Relaxed crystal structures

Cs8HfMo6O24 (C2/m), relaxed in r2SCAN:
{"group": "C2/m", "cell": {"a": 10.401, "b": 19.478, "c": 8.346, "beta": 108.9}, "sites": [["Cs", "4g", 0, 0.3356, 0], ["Cs", "4i", 0.2121, 0, 0.149], ["Cs", "8j", 0.1916, 0.3268, 0.611], ["Hf", "2c", 0, 0, 0.5], ["Mo", "4i", 0.379, 0, 0.7037], ["Mo", "8j", 0.1011, 0.1535, 0.7815], ["O", "4i", 0.2095, 0, 0.5388], ["O", "4i", 0.3528, 0, 0.8991], ["O", "8j", 0.0096, 0.2238, 0.2742], ["O", "8j", 0.0141, 0.0741, 0.6849], ["O", "8j", 0.0256, 0.4277, 0.3126], ["O", "8j", 0.169, 0.1453, 0.0022], ["O", "8j", 0.2341, 0.171, 0.7039]]}

HfV2O7 (Pa-3), relaxed in r2SCAN:
{"group": "Pa-3", "cell": {"a": 8.874}, "sites": [["Hf", "4a", 0, 0, 0], ["V", "8c", 0.3854, 0.3854, 0.3854], ["O", "4b", 0.5, 0.5, 0.5], ["O", "24d", 0.204, 0.0921, 0.9366]]}

Li4NiHfO6 (C2), relaxed in r2SCAN:
{"group": "C2", "cell": {"a": 5.206, "b": 8.632, "c": 5.064, "beta": 112.37}, "sites": [["Hf", "2a", 0, 0.091, 0], ["Ni", "2b", 0, 0.9096, 0.5], ["Li", "2a", 0, 0.4183, 0], ["Li", "2a", 0, 0.7549, 0], ["Li", "2b", 0, 0.5792, 0.5], ["Li", "2b", 0, 0.2625, 0.5], ["O", "4c", 0.2638, 0.2555, 0.2519], ["O", "4c", 0.773, 0.0638, 0.2563], ["O", "4c", 0.2199, 0.9161, 0.2757]]}

Ca2NiHfO6 (P21/c), relaxed in r2SCAN:
{"group": "P2_1/n", "cell": {"a": 5.388, "b": 5.452, "c": 7.651, "beta": 90.44}, "sites": [["Ca", "4e", 0.9904, 0.042, 0.2518], ["Hf", "2c", 0, 0.5, 0], ["Ni", "2b", 0.5, 0, 0], ["O", "4e", 0.0778, 0.4812, 0.2621], ["O", "4e", 0.6958, 0.2795, 0.0405], ["O", "4e", 0.2216, 0.1993, 0.959]]}

Ca4NiHf3O12 (P-1), relaxed in r2SCAN:
{"group": "P-1", "cell": {"a": 5.466, "b": 5.604, "c": 7.857, "alpha": 89.21, "beta": 90.21, "gamma": 89.91}, "sites": [["Ca", "2i", 0.9864, 0.0425, 0.2377], ["Ca", "2i", 0.5073, 0.5536, 0.2381], ["Hf", "1c", 0, 0.5, 0], ["Hf", "1g", 0, 0.5, 0.5], ["Hf", "1f", 0.5, 0, 0.5], ["Ni", "1d", 0.5, 0, 0], ["O", "2i", 0.0938, 0.4662, 0.2486], ["O", "2i", 0.4095, 0.9714, 0.2372], ["O", "2i", 0.701, 0.2744, 0.044], ["O", "2i", 0.225, 0.2048, 0.954], ["O", "2i", 0.6874, 0.3093, 0.4506], ["O", "2i", 0.1889, 0.19, 0.5527]]}

Ca4NiHf3O12 (P-1), relaxed in r2SCAN+U:
{"group": "P-1", "cell": {"a": 5.466, "b": 5.605, "c": 7.857, "alpha": 89.21, "beta": 90.21, "gamma": 89.91}, "sites": [["Ca", "2i", 0.9863, 0.0425, 0.2377], ["Ca", "2i", 0.5073, 0.5536, 0.2381], ["Hf", "1c", 0, 0.5, 0], ["Hf", "1g", 0, 0.5, 0.5], ["Hf", "1f", 0.5, 0, 0.5], ["Ni", "1d", 0.5, 0, 0], ["O", "2i", 0.0939, 0.4662, 0.2486], ["O", "2i", 0.4092, 0.9713, 0.2373], ["O", "2i", 0.701, 0.2746, 0.0441], ["O", "2i", 0.2248, 0.2048, 0.9539], ["O", "2i", 0.6875, 0.3092, 0.4505], ["O", "2i", 0.189, 0.1901, 0.5528]]}

Ca4CuHf3O12 (P-1), relaxed in r2SCAN:
{"group": "P-1", "cell": {"a": 5.494, "b": 5.652, "c": 7.859, "alpha": 89.18, "beta": 90.15, "gamma": 89.8}, "sites": [["Ca", "2i", 0.9843, 0.0459, 0.2389], ["Ca", "2i", 0.5085, 0.5557, 0.2384], ["Hf", "1c", 0, 0.5, 0], ["Hf", "1g", 0, 0.5, 0.5], ["Hf", "1f", 0.5, 0, 0.5], ["Cu", "1d", 0.5, 0, 0], ["O", "2i", 0.0978, 0.4641, 0.2494], ["O", "2i", 0.4049, 0.9684, 0.241], ["O", "2i", 0.7024, 0.2843, 0.0467], ["O", "2i", 0.2158, 0.2054, 0.951], ["O", "2i", 0.691, 0.3055, 0.449], ["O", "2i", 0.1921, 0.1932, 0.5542]]}

NiHf11O24 (P1), relaxed in r2SCAN:
{"group": "P1", "cell": {"a": 15.295, "b": 5.114, "c": 5.297, "alpha": 90.18, "beta": 98.85, "gamma": 88.78}, "sites": [["Ni", "1a", 0.0831, 0.0194, 0.1628], ["Hf", "1a", 0.4221, 0.0529, 0.2145], ["Hf", "1a", 0.7595, 0.0318, 0.2023], ["Hf", "1a", 0.2357, 0.5673, 0.3037], ["Hf", "1a", 0.5742, 0.5441, 0.2908], ["Hf", "1a", 0.9148, 0.5184, 0.28], ["Hf", "1a", 0.2403, 0.9875, 0.7965], ["Hf", "1a", 0.5741, 0.9636, 0.7921], ["Hf", "1a", 0.9075, 0.9451, 0.7811], ["Hf", "1a", 0.0911, 0.4521, 0.7279], ["Hf", "1a", 0.4228, 0.4743, 0.7115], ["Hf", "1a", 0.7591, 0.4523, 0.7], ["O", "1a", 0.031, 0.2864, 0.3522], ["O", "1a", 0.3518, 0.3357, 0.3648], ["O", "1a", 0.69, 0.3205, 0.3472], ["O", "1a", 0.31, 0.8298, 0.1405], ["O", "1a", 0.646, 0.8218, 0.1457], ["O", "1a", 0.9826, 0.812, 0.1383], ["O", "1a", 0.3131, 0.719, 0.6393], ["O", "1a", 0.6458, 0.6742, 0.6471], ["O", "1a", 0.9777, 0.6581, 0.6319], ["O", "1a", 0.0221, 0.1619, 0.8632], ["O", "1a", 0.3536, 0.2029, 0.8694], ["O", "1a", 0.6906, 0.168, 0.8454], ["O", "1a", 0.1477, 0.8295, 0.4596], ["O", "1a", 0.4836, 0.766, 0.48], ["O", "1a", 0.818, 0.7435, 0.4663], ["O", "1a", 0.1725, 0.2495, 0.0684], ["O", "1a", 0.5169, 0.2608, 0.0274], ["O", "1a", 0.852, 0.2429, 0.0143], ["O", "1a", 0.1979, 0.3244, 0.5931], ["O", "1a", 0.5162, 0.2532, 0.5269], ["O", "1a", 0.8538, 0.2324, 0.5137], ["O", "1a", 0.1438, 0.7574, 0.9764], ["O", "1a", 0.483, 0.7526, 0.9801], ["O", "1a", 0.8215, 0.7307, 0.9701]]}

NiHf11O24 (P-1), no spin, relaxed in r2SCAN:
{"group": "P-1", "cell": {"a": 11.82, "b": 7.368, "c": 9.447, "alpha": 94.58, "beta": 91.18, "gamma": 86.58}, "sites": [["Ni", "2i", 0.3124, 0.3341, 0.3706], ["Hf", "2i", 0.882, 0.6619, 0.9922], ["Hf", "2i", 0.0563, 0.1715, 0.3238], ["Hf", "2i", 0.2143, 0.6679, 0.6523], ["Hf", "2i", 0.3829, 0.1707, 0.9916], ["Hf", "2i", 0.5474, 0.648, 0.3286], ["Hf", "2i", 0.7189, 0.176, 0.658], ["Hf", "2i", 0.1308, 0.874, 0.0334], ["Hf", "2i", 0.4624, 0.8882, 0.703], ["Hf", "2i", 0.6309, 0.372, 0.0365], ["Hf", "2i", 0.7963, 0.8716, 0.3696], ["Hf", "2i", 0.9615, 0.3717, 0.698], ["O", "2i", 0.8806, 0.7261, 0.2041], ["O", "2i", 0.0557, 0.2329, 0.5354], ["O", "2i", 0.217, 0.7326, 0.8705], ["O", "2i", 0.3857, 0.2316, 0.2089], ["O", "2i", 0.5545, 0.7417, 0.5412], ["O", "2i", 0.7158, 0.2333, 0.8709], ["O", "2i", 0.2239, 0.0897, 0.0088], ["O", "2i", 0.3814, 0.5646, 0.3537], ["O", "2i", 0.5542, 0.1053, 0.6697], ["O", "2i", 0.72, 0.5876, 0.0083], ["O", "2i", 0.8913, 0.0831, 0.3374], ["O", "2i", 0.0525, 0.5907, 0.6812], ["O", "2i", 0.1067, 0.8956, 0.2571], ["O", "2i", 0.2748, 0.3936, 0.5738], ["O", "2i", 0.4409, 0.8932, 0.924], ["O", "2i", 0.6077, 0.3845, 0.2627], ["O", "2i", 0.7621, 0.8876, 0.6006], ["O", "2i", 0.9382, 0.3919, 0.9239], ["O", "2i", 0.978, 0.861, 0.9114], ["O", "2i", 0.1599, 0.3765, 0.2581], ["O", "2i", 0.3152, 0.8742, 0.5784], ["O", "2i", 0.4828, 0.37, 0.9053], ["O", "2i", 0.6465, 0.8528, 0.2417], ["O", "2i", 0.8281, 0.3298, 0.5625]]}

NiHf11O24 (P-1), relaxed in r2SCAN:
{"group": "P-1", "cell": {"a": 11.82, "b": 7.368, "c": 9.446, "alpha": 94.58, "beta": 91.18, "gamma": 86.58}, "sites": [["Ni", "2i", 0.3124, 0.3342, 0.3706], ["Hf", "2i", 0.882, 0.6618, 0.9921], ["Hf", "2i", 0.0563, 0.1715, 0.3238], ["Hf", "2i", 0.2143, 0.6679, 0.6522], ["Hf", "2i", 0.3829, 0.1707, 0.9916], ["Hf", "2i", 0.5474, 0.648, 0.3285], ["Hf", "2i", 0.719, 0.176, 0.658], ["Hf", "2i", 0.1308, 0.874, 0.0334], ["Hf", "2i", 0.4624, 0.8883, 0.703], ["Hf", "2i", 0.6309, 0.372, 0.0365], ["Hf", "2i", 0.7963, 0.8716, 0.3697], ["Hf", "2i", 0.9616, 0.3717, 0.698], ["O", "2i", 0.8806, 0.7262, 0.2041], ["O", "2i", 0.0557, 0.233, 0.5354], ["O", "2i", 0.217, 0.7327, 0.8705], ["O", "2i", 0.3857, 0.2316, 0.2089], ["O", "2i", 0.5545, 0.7416, 0.5412], ["O", "2i", 0.7159, 0.2333, 0.8709], ["O", "2i", 0.224, 0.0897, 0.0089], ["O", "2i", 0.3814, 0.5645, 0.3537], ["O", "2i", 0.5542, 0.1053, 0.6697], ["O", "2i", 0.72, 0.5876, 0.0084], ["O", "2i", 0.8913, 0.0831, 0.3375], ["O", "2i", 0.0525, 0.5907, 0.6813], ["O", "2i", 0.1067, 0.8956, 0.2571], ["O", "2i", 0.2748, 0.3937, 0.5738], ["O", "2i", 0.4409, 0.8933, 0.9239], ["O", "2i", 0.6077, 0.3845, 0.2627], ["O", "2i", 0.7621, 0.8877, 0.6007], ["O", "2i", 0.9382, 0.3918, 0.9239], ["O", "2i", 0.978, 0.861, 0.9114], ["O", "2i", 0.1599, 0.3765, 0.2581], ["O", "2i", 0.3152, 0.8742, 0.5784], ["O", "2i", 0.4828, 0.37, 0.9053], ["O", "2i", 0.6465, 0.8528, 0.2417], ["O", "2i", 0.8281, 0.3299, 0.5625]]}

NiHf11O24 (P-1), relaxed in r2SCAN+U:
{"group": "P-1", "cell": {"a": 11.821, "b": 7.369, "c": 9.447, "alpha": 94.58, "beta": 91.19, "gamma": 86.57}, "sites": [["Ni", "2i", 0.3124, 0.3342, 0.3707], ["Hf", "2i", 0.882, 0.6618, 0.9921], ["Hf", "2i", 0.0563, 0.1715, 0.3238], ["Hf", "2i", 0.2143, 0.6679, 0.6522], ["Hf", "2i", 0.3829, 0.1707, 0.9916], ["Hf", "2i", 0.5474, 0.648, 0.3285], ["Hf", "2i", 0.7189, 0.176, 0.658], ["Hf", "2i", 0.1308, 0.874, 0.0334], ["Hf", "2i", 0.4624, 0.8882, 0.7031], ["Hf", "2i", 0.6309, 0.372, 0.0365], ["Hf", "2i", 0.7963, 0.8716, 0.3697], ["Hf", "2i", 0.9615, 0.3717, 0.6981], ["O", "2i", 0.8806, 0.7262, 0.2041], ["O", "2i", 0.0557, 0.233, 0.5354], ["O", "2i", 0.217, 0.7328, 0.8705], ["O", "2i", 0.3858, 0.2316, 0.2089], ["O", "2i", 0.5543, 0.7418, 0.5411], ["O", "2i", 0.7159, 0.2334, 0.8709], ["O", "2i", 0.224, 0.0898, 0.009], ["O", "2i", 0.3815, 0.5647, 0.3537], ["O", "2i", 0.5542, 0.1052, 0.6698], ["O", "2i", 0.72, 0.5876, 0.0084], ["O", "2i", 0.8913, 0.0831, 0.3375], ["O", "2i", 0.0525, 0.5907, 0.6813], ["O", "2i", 0.1067, 0.8956, 0.2571], ["O", "2i", 0.2748, 0.3936, 0.5739], ["O", "2i", 0.4409, 0.8932, 0.924], ["O", "2i", 0.6077, 0.3845, 0.2627], ["O", "2i", 0.7621, 0.8876, 0.6006], ["O", "2i", 0.9382, 0.3918, 0.9239], ["O", "2i", 0.978, 0.8611, 0.9114], ["O", "2i", 0.1597, 0.3766, 0.258], ["O", "2i", 0.3152, 0.8743, 0.5784], ["O", "2i", 0.4828, 0.37, 0.9053], ["O", "2i", 0.6466, 0.8528, 0.2417], ["O", "2i", 0.8281, 0.3299, 0.5626]]}

NiHf11O24 (P-1), relaxed in r2SCAN:
{"group": "P-1", "cell": {"a": 11.985, "b": 7.358, "c": 9.357, "alpha": 95.35, "beta": 90.56, "gamma": 85.36}, "sites": [["Ni", "2i", 0.1114, 0.9373, 0.9771], ["Hf", "2i", 0.2997, 0.4162, 0.3279], ["Hf", "2i", 0.465, 0.9159, 0.658], ["Hf", "2i", 0.6304, 0.4106, 0.9887], ["Hf", "2i", 0.8016, 0.9166, 0.3258], ["Hf", "2i", 0.9662, 0.4135, 0.6563], ["Hf", "2i", 0.3772, 0.1194, 0.0374], ["Hf", "2i", 0.5481, 0.6233, 0.3682], ["Hf", "2i", 0.711, 0.1284, 0.7104], ["Hf", "2i", 0.8777, 0.6193, 0.0315], ["Hf", "2i", 0.0509, 0.1195, 0.3582], ["Hf", "2i", 0.2115, 0.6305, 0.712], ["O", "2i", 0.1372, 0.986, 0.1805], ["O", "2i", 0.3, 0.4871, 0.5396], ["O", "2i", 0.4646, 0.9799, 0.8696], ["O", "2i", 0.6376, 0.4814, 0.2019], ["O", "2i", 0.8036, 0.9858, 0.5444], ["O", "2i", 0.9722, 0.4901, 0.87], ["O", "2i", 0.4708, 0.3388, 0.015], ["O", "2i", 0.6435, 0.8367, 0.3436], ["O", "2i", 0.8086, 0.338, 0.6838], ["O", "2i", 0.977, 0.8461, 0.0175], ["O", "2i", 0.1395, 0.3398, 0.347], ["O", "2i", 0.3016, 0.8404, 0.6742], ["O", "2i", 0.3551, 0.1432, 0.2651], ["O", "2i", 0.5196, 0.6406, 0.5932], ["O", "2i", 0.6643, 0.141, 0.9187], ["O", "2i", 0.8517, 0.6389, 0.2564], ["O", "2i", 0.0238, 0.1379, 0.5954], ["O", "2i", 0.1876, 0.6599, 0.9393], ["O", "2i", 0.2192, 0.0997, 0.9181], ["O", "2i", 0.3969, 0.6097, 0.2473], ["O", "2i", 0.5617, 0.1164, 0.5807], ["O", "2i", 0.7316, 0.618, 0.9133], ["O", "2i", 0.9032, 0.1121, 0.2276], ["O", "2i", 0.0635, 0.623, 0.5805]]}

NiHf11O24 (P2), relaxed in r2SCAN:
{"group": "P2", "cell": {"a": 14.592, "b": 5.666, "c": 5.177, "beta": 90.65}, "sites": [["Ni", "1a", 0, 0.1569, 0], ["Hf", "1b", 0, 0.8454, 0.5], ["Hf", "1c", 0.5, 0.6775, 0], ["Hf", "1d", 0.5, 0.3099, 0.5], ["Hf", "2e", 0.3296, 0.1777, -0.0053], ["Hf", "2e", 0.3302, 0.8109, 0.4953], ["Hf", "2e", 0.1607, 0.6728, -0.0156], ["Hf", "2e", 0.1588, 0.3146, 0.483], ["O", "2e", 0.0809, 0.3864, 0.1491], ["O", "2e", 0.0696, 0.1249, 0.6974], ["O", "2e", 0.0919, 0.6189, 0.6448], ["O", "2e", 0.0737, 0.919, 0.1639], ["O", "2e", 0.4234, 0.3901, 0.1721], ["O", "2e", 0.407, 0.0959, 0.6728], ["O", "2e", 0.4235, 0.5973, 0.6717], ["O", "2e", 0.4066, 0.89, 0.1725], ["O", "2e", 0.7617, 0.3934, 0.1879], ["O", "2e", 0.7455, 0.1004, 0.6778], ["O", "2e", 0.7639, 0.5963, 0.6874], ["O", "2e", 0.7456, 0.8892, 0.1798]]}
